Relaxed structures from a DFT study of the reaction Si-N + HF → Si-F + H-N of one molecule with one Si-N bond in amorphous SiBCN with 8% H (modelled as Si28B24N54C8H10)

They can include metastable forms, forms that only their symmetry keeps from distorting, and reference structures, such as a clean host or a free molecule. Many lattices were held, and may come from another functional. Learned potentials proposed many of the starting structures, and made any amorphous part.

A cell of the film after the reaction (24 B, 8 C, 1 F, 11 H, 54 N and 28 Si atoms), relaxed in r2SCAN+rVV10:
126
Lattice="11.104 -0.0794 -0.009 -0.0814 11.1302 0.3757 -0.0096 0.3697 10.8631" pbc="T T T"
Si 5.965 3.642 0.32
N 10.878 7.209 0.28
C 2.453 7.56 0.487
N 3.825 10.166 0.498
N 9.119 9.016 0.626
B 8.097 7.942 0.716
N 10.753 3.33 0.764
N 2.234 4.809 0.807
H 6.138 5.692 1.066
N 10.962 10.408 1.166
B 2.179 6.17 1.282
Si 5.706 8.311 1.282
B 9.49 10.226 1.315
C 2.094 1.727 1.414
Si 3.859 2.266 1.416
Si 1.287 3.421 1.446
B 4.813 10.827 1.397
Si 2.914 9.03 1.601
N 8.942 0.082 1.8
N 4.61 0.818 1.844
Si 10.673 6.464 1.825
N 7.148 7.488 1.79
B 9.937 3.638 1.941
C 5.998 10.011 1.881
N 6.106 3.369 1.969
N 9.553 5.013 2.206
N 1.249 6.375 2.406
B 0.465 9.982 2.362
C 4.287 8.226 2.504
N 1.908 10.034 2.634
B 5.052 4.241 2.7
N 3.873 3.402 2.765
Si 2.058 0.546 2.871
N 9.899 7.49 2.853
Si 7.347 10.731 2.858
B 6.962 2.814 2.992
N 9.9 2.616 3.103
N 5.253 5.509 3.125
B 5.017 9.463 3.072
B 8.46 5.068 3.248
Si 10.013 0.114 3.291
N 1.135 3.406 3.286
B 0.169 2.321 3.358
B 9.555 8.783 3.35
N 0.456 0.967 3.533
N 10.627 9.688 3.465
Si 4.907 0.702 3.57
C 6.754 1.224 3.568
N 7.811 3.819 3.63
Si 7.296 7.453 3.596
Si 4.437 6.827 3.711
B 1.492 6.554 3.814
C 8.107 9.073 3.863
Si 2.765 2.961 3.967
B 9.829 6.601 3.991
N 3.196 1.226 4.073
N 8.417 6.188 4.202
N 4.872 10.134 4.356
N 2.841 6.525 4.523
Si 9.122 3.104 4.577
C 0.149 6.36 4.649
N 5.838 7.557 4.572
B 7.818 1.086 4.706
N 8.822 11.201 5.004
H 5.943 3.927 5.082
Si 0.655 4.557 5.139
B 8.069 9.932 5.119
N 2.345 3.879 5.357
Si 5.566 8.986 5.49
N 8.15 2.135 5.613
N 10.28 3.767 5.666
Si 2.908 5.413 5.879
N 6.016 3.573 6.04
N 7.035 9.71 6.104
H 0.716 9.175 6.159
B 7.37 3.093 6.347
H 8.967 6.497 6.522
Si 0.145 6.896 6.457
N 4.384 5.413 6.723
N 4.552 8.392 6.719
N 1.25 5.536 6.776
N 0.688 8.511 6.935
H 7.004 10.259 6.959
B 5.241 4.209 7.051
N 9.754 6.174 7.096
Si 9.71 4.425 7.233
H 3.888 8.999 7.2
N 8.133 3.72 7.442
Si 4.799 6.899 7.548
H 7.186 6.887 7.767
H 4.683 1.083 7.895
B 1.084 4.841 8.1
N 6.326 6.7 8.276
N 5.542 3.653 8.401
N 10.933 4.117 8.457
Si 1.155 8.957 8.575
N 4.316 1.319 8.819
N 2.289 5.096 8.839
Si 7.22 3.911 8.862
B 2.439 6.522 8.878
N 3.722 7.078 8.861
N 2.797 9.671 9.008
B 4.712 2.662 9.243
N 1.239 7.328 9.162
F 8.196 5.115 9.416
H 9.376 1.408 9.532
H 8.491 7.945 9.544
N 10.382 1.517 9.648
N 11.022 9.633 9.628
N 1.791 0.703 9.916
Si 11 3.134 9.928
Si 3.179 11.144 9.875
Si 6.388 7.013 9.969
Si 3.693 8.385 9.984
N 1.581 3.087 10.14
Si 2.781 4.312 10.244
N 7.134 3.018 10.329
N 7.934 7.64 10.337
Si 0.139 11.282 10.39
N 5.342 8.337 10.483
C 4.305 3.345 10.623
B 1.106 7.603 10.58
B 10.305 8.845 10.726
B 1.875 1.841 10.8
H 7.984 2.912 10.885
N 5.998 5.696 10.97

A cell of the film with the gas or its products, at a minimum along the reaction's path (24 B, 8 C, 1 F, 11 H, 54 N and 28 Si atoms), relaxed in r2SCAN+rVV10:
126
Lattice="11.104 -0.0794 -0.009 -0.0814 11.1302 0.3757 -0.0096 0.3697 10.8631" pbc="T T T"
Si 5.924 3.861 0.406
N 5.613 5.525 0.408
C 2.445 7.555 0.442
N 9.076 8.983 0.526
N 3.859 10.161 0.551
B 8.108 7.868 0.67
N 10.759 3.312 0.77
N 2.24 4.806 0.796
N 10.938 10.343 1.145
B 2.175 6.175 1.257
Si 5.683 8.375 1.256
B 9.464 10.181 1.277
C 2.144 1.754 1.397
Si 1.296 3.424 1.437
H 5.677 5.898 1.355
Si 3.912 2.286 1.454
B 4.816 10.794 1.512
Si 2.902 9.017 1.584
N 8.949 0.056 1.772
Si 10.678 6.477 1.793
N 7.146 7.537 1.751
N 4.621 0.818 1.915
N 6.115 3.422 2.03
B 9.945 3.633 1.951
C 5.984 9.968 2.027
N 9.556 5.015 2.191
N 1.249 6.388 2.394
C 4.221 8.15 2.447
B 0.478 9.993 2.353
N 1.918 10.059 2.604
Si 2.082 0.57 2.847
N 3.878 3.466 2.801
N 9.927 7.539 2.806
B 5.085 4.233 2.882
Si 7.365 10.739 2.885
B 6.978 2.822 3.031
N 9.893 2.634 3.138
N 1.134 3.427 3.24
B 8.464 5.087 3.232
Si 10.034 0.15 3.266
B 0.175 2.35 3.349
B 5.136 9.169 3.325
B 9.619 8.825 3.359
N 0.476 0.998 3.486
Si 7.386 7.564 3.49
N 10.677 9.727 3.484
Si 4.891 0.656 3.644
C 6.768 1.226 3.617
N 5.328 5.423 3.58
N 7.815 3.844 3.668
Si 4.381 6.819 3.695
B 1.467 6.577 3.807
C 8.189 9.127 3.876
Si 2.723 2.99 3.97
B 9.825 6.651 3.954
N 3.182 1.269 4.079
N 8.413 6.251 4.108
N 5.812 7.918 4.239
N 2.813 6.546 4.537
N 4.816 10.12 4.513
N 8.96 0.132 4.638
Si 9.104 3.13 4.621
C 0.121 6.401 4.647
B 7.84 1.116 4.764
H 6.173 5.689 4.975
H 5.822 3.583 5.058
B 8.156 9.979 5.136
Si 0.592 4.619 5.21
N 2.254 3.897 5.357
Si 5.669 9.035 5.58
N 8.145 2.17 5.693
N 10.218 3.836 5.715
Si 2.851 5.411 5.889
F 6.546 6.019 5.857
N 5.872 3.306 6.038
H 0.735 9.216 6.131
N 7.153 9.732 6.144
B 7.3 3.104 6.408
Si 0.107 6.956 6.467
N 4.281 5.256 6.757
N 1.183 5.563 6.79
H 8.869 6.688 6.821
N 4.868 8.184 6.823
N 0.704 8.554 6.909
B 5.036 3.974 6.976
H 7.168 10.228 7.032
N 9.733 6.257 7.158
H 4.109 8.723 7.246
Si 9.615 4.512 7.259
N 7.965 3.966 7.433
Si 4.926 6.641 7.626
H 4.616 1.053 7.918
B 1.019 4.864 8.126
N 5.356 3.536 8.335
N 10.856 4.148 8.488
Si 6.794 4.464 8.637
N 6.303 6.158 8.564
Si 1.179 8.975 8.553
N 2.243 5.094 8.844
B 2.435 6.516 8.847
N 3.723 7.053 8.812
N 4.299 1.259 8.867
N 2.823 9.664 9.01
N 1.241 7.338 9.114
B 4.683 2.607 9.262
H 9.373 1.415 9.637
H 8.502 7.525 9.557
N -0.073 9.711 9.6
N 10.39 1.501 9.655
Si 10.998 3.116 9.928
Si 3.707 8.358 9.936
Si 3.194 11.11 9.925
N 1.798 0.668 9.955
N 1.591 3.068 10.105
Si 6.31 6.938 10.118
N 7.274 3.968 10.212
Si 2.793 4.301 10.232
N 7.955 7.361 10.402
N 5.383 8.412 10.411
Si 0.141 11.264 10.384
B 1.105 7.6 10.533
C 4.37 3.351 10.648
H 8.098 4.442 10.593
B 10.295 8.831 10.66
B 1.892 1.837 10.795
N 10.863 7.565 11.094

A cell of the film with the gas or its products, at a minimum along the reaction's path (24 B, 8 C, 1 F, 11 H, 54 N and 28 Si atoms), relaxed in r2SCAN+rVV10:
126
Lattice="11.104 -0.0794 -0.009 -0.0814 11.1302 0.3757 -0.0096 0.3697 10.8631" pbc="T T T"
Si 5.925 3.824 0.415
C 2.488 7.534 0.425
N 5.621 5.485 0.487
N 9.094 8.954 0.531
N 3.873 10.172 0.537
N 10.738 3.322 0.746
B 8.126 7.839 0.718
N 2.245 4.806 0.782
N 10.94 10.349 1.128
B 2.197 6.179 1.244
Si 5.692 8.371 1.265
B 9.469 10.163 1.265
C 2.127 1.756 1.416
Si 3.912 2.275 1.449
Si 1.282 3.424 1.384
H 5.685 5.821 1.45
B 4.821 10.796 1.507
Si 2.916 9.022 1.553
N 8.947 0.031 1.766
Si 10.681 6.466 1.776
N 7.142 7.534 1.79
N 4.595 0.803 1.924
B 9.92 3.627 1.93
N 6.069 3.363 2.037
C 5.991 9.974 2.015
N 9.541 5.005 2.195
B 0.481 9.981 2.328
N 1.258 6.388 2.374
C 4.219 8.177 2.44
N 1.918 10.053 2.579
Si 2.087 0.555 2.843
N 3.836 3.442 2.789
N 9.904 7.5 2.803
B 5.034 4.227 2.851
Si 7.365 10.721 2.888
B 6.952 2.793 3.036
N 9.868 2.611 3.098
Si 10.033 0.111 3.243
B 8.437 5.073 3.24
B 0.139 2.317 3.318
N 1.082 3.441 3.29
B 5.125 9.182 3.324
B 9.611 8.792 3.353
N 0.466 0.98 3.452
N 5.256 5.442 3.465
Si 7.351 7.535 3.541
N 10.678 9.692 3.457
Si 4.886 0.662 3.643
C 6.768 1.214 3.627
N 7.797 3.821 3.654
Si 4.369 6.843 3.663
B 1.47 6.597 3.786
C 8.191 9.098 3.894
Si 2.726 2.975 3.985
B 9.807 6.614 3.95
N 3.162 1.26 4.1
N 8.388 6.219 4.151
N 5.778 7.935 4.26
N 2.801 6.582 4.534
N 4.795 10.14 4.497
N 8.976 0.123 4.62
Si 9.098 3.107 4.591
C 0.132 6.367 4.618
B 7.85 1.099 4.768
Si 0.582 4.506 4.901
H 6.036 3.893 5.05
B 8.164 9.978 5.134
N 2.249 3.93 5.345
N 10.253 3.824 5.642
H 4.905 5.469 5.646
Si 5.649 9.092 5.585
N 8.184 2.151 5.701
Si 2.738 5.472 5.901
N 5.997 3.461 5.98
N 7.142 9.787 6.127
H 0.672 9.252 6.152
B 7.384 3.13 6.403
F 6.456 6.632 6.373
Si 0.132 6.943 6.437
N 4.395 5.316 6.548
H 8.888 6.664 6.803
B 5.11 3.968 6.939
N 1.264 5.684 6.856
N 4.843 8.371 6.884
N 0.691 8.556 6.899
H 7.165 10.267 7.023
N 9.764 6.246 7.128
Si 9.688 4.51 7.218
H 4.039 8.853 7.278
N 8.03 3.963 7.446
Si 5.2 6.79 7.525
H 4.618 1.034 7.894
B 1.089 4.898 8.111
N 5.355 3.514 8.283
N 10.924 4.154 8.453
Si 1.197 8.945 8.541
Si 6.821 4.443 8.651
N 6.313 6.099 8.697
N 3.821 7.046 8.712
N 4.3 1.249 8.84
N 2.355 5.054 8.796
B 2.543 6.498 8.779
N 2.833 9.65 9.008
N 1.321 7.309 9.108
B 4.678 2.594 9.233
H 9.39 1.416 9.604
N 10.406 1.503 9.625
H 8.525 7.432 9.633
N -0.052 9.694 9.596
N 1.811 0.678 9.949
Si 11.008 3.122 9.894
Si 3.745 8.312 9.888
Si 3.201 11.098 9.913
N 1.59 3.089 10.151
N 7.261 3.883 10.22
Si 2.826 4.298 10.229
Si 6.326 6.889 10.211
N 5.407 8.38 10.428
Si 0.154 11.258 10.366
N 7.982 7.296 10.484
B 1.149 7.569 10.517
C 4.375 3.327 10.63
H 8.11 4.315 10.598
B 10.313 8.811 10.651
B 1.89 1.834 10.809
N 10.895 7.547 11.075

A cell of the film after the reaction (24 B, 8 C, 1 F, 11 H, 54 N and 28 Si atoms), relaxed in r2SCAN+rVV10:
126
Lattice="11.104 -0.0794 -0.009 -0.0814 11.1302 0.3757 -0.0096 0.3697 10.8631" pbc="T T T"
Si 5.952 3.822 0.387
C 2.486 7.537 0.433
N 5.648 5.48 0.462
N 9.091 8.963 0.531
N 3.874 10.155 0.539
N 10.759 3.331 0.738
B 8.125 7.844 0.702
N 2.266 4.798 0.805
N 10.938 10.352 1.131
B 2.207 6.176 1.248
Si 5.7 8.356 1.268
B 9.466 10.168 1.269
C 2.144 1.76 1.411
Si 3.945 2.271 1.444
Si 1.294 3.424 1.4
H 5.679 5.809 1.43
B 4.825 10.778 1.505
Si 2.922 9.011 1.567
N 8.946 0.034 1.771
Si 10.688 6.473 1.783
N 7.159 7.525 1.784
N 4.592 0.784 1.921
B 9.93 3.634 1.914
N 6.065 3.327 2.003
C 5.998 9.962 2.013
N 9.553 5.013 2.183
B 0.481 9.983 2.33
N 1.268 6.386 2.374
C 4.229 8.164 2.447
N 1.92 10.049 2.579
Si 2.093 0.551 2.834
N 3.85 3.425 2.789
B 5.046 4.214 2.822
N 9.92 7.503 2.819
Si 7.364 10.719 2.889
B 6.948 2.788 3.02
N 9.872 2.614 3.08
Si 10.029 0.112 3.249
B 8.445 5.075 3.224
B 0.14 2.313 3.303
N 1.087 3.435 3.276
B 5.136 9.172 3.323
N 0.467 0.979 3.442
N 5.289 5.439 3.384
B 9.618 8.795 3.362
Si 7.369 7.531 3.534
N 10.682 9.697 3.463
Si 4.887 0.648 3.642
C 6.76 1.211 3.622
N 7.8 3.823 3.617
Si 4.41 6.821 3.666
B 1.493 6.584 3.781
C 8.198 9.098 3.896
Si 2.737 2.957 3.975
B 9.825 6.61 3.959
N 3.163 1.244 4.098
N 8.405 6.211 4.153
N 5.799 7.922 4.256
N 2.838 6.559 4.522
N 4.803 10.126 4.498
N 8.965 0.131 4.626
Si 9.097 3.11 4.568
C 0.159 6.359 4.617
B 7.84 1.114 4.762
Si 0.589 4.491 4.871
H 6.009 4.201 5.065
B 8.159 9.977 5.137
N 2.244 3.911 5.324
N 10.261 3.819 5.618
Si 5.648 9.068 5.585
N 8.158 2.181 5.68
N 6.002 3.624 5.918
Si 2.764 5.445 5.859
H 0.711 9.246 6.141
N 7.143 9.762 6.133
B 7.371 3.211 6.337
F 6.225 6.423 6.264
Si 0.171 6.936 6.434
H 8.93 6.677 6.786
B 5.115 3.962 6.934
N 4.165 5.173 6.902
N 1.305 5.684 6.86
N 4.833 8.324 6.869
N 0.712 8.558 6.895
H 7.156 10.261 7.019
N 9.799 6.249 7.116
Si 9.706 4.514 7.195
H 4.071 8.841 7.303
N 8.049 3.996 7.402
Si 5.138 6.727 7.508
H 3.572 4.98 7.767
H 4.649 0.989 7.912
B 1.089 4.911 8.113
N 5.441 3.419 8.248
N 10.933 4.158 8.443
Si 1.194 8.96 8.541
Si 6.849 4.435 8.619
N 6.303 6.091 8.664
N 3.796 7.06 8.74
N 4.31 1.226 8.845
B 2.508 6.539 8.826
N 2.328 5.085 8.859
N 2.83 9.654 9.01
N 1.291 7.331 9.124
B 4.712 2.568 9.22
H 9.396 1.43 9.598
N 10.412 1.512 9.625
H 8.516 7.479 9.602
N -0.059 9.706 9.594
Si 11.022 3.127 9.889
Si 3.746 8.328 9.903
Si 3.2 11.093 9.92
N 1.813 0.674 9.956
N 1.607 3.08 10.133
N 7.301 3.902 10.197
Si 6.328 6.891 10.179
Si 2.833 4.289 10.26
N 5.409 8.377 10.429
Si 0.153 11.265 10.37
N 7.979 7.318 10.452
B 1.14 7.593 10.534
C 4.398 3.324 10.608
H 8.125 4.378 10.577
B 10.31 8.825 10.654
B 1.898 1.833 10.807
N 10.892 7.565 11.09
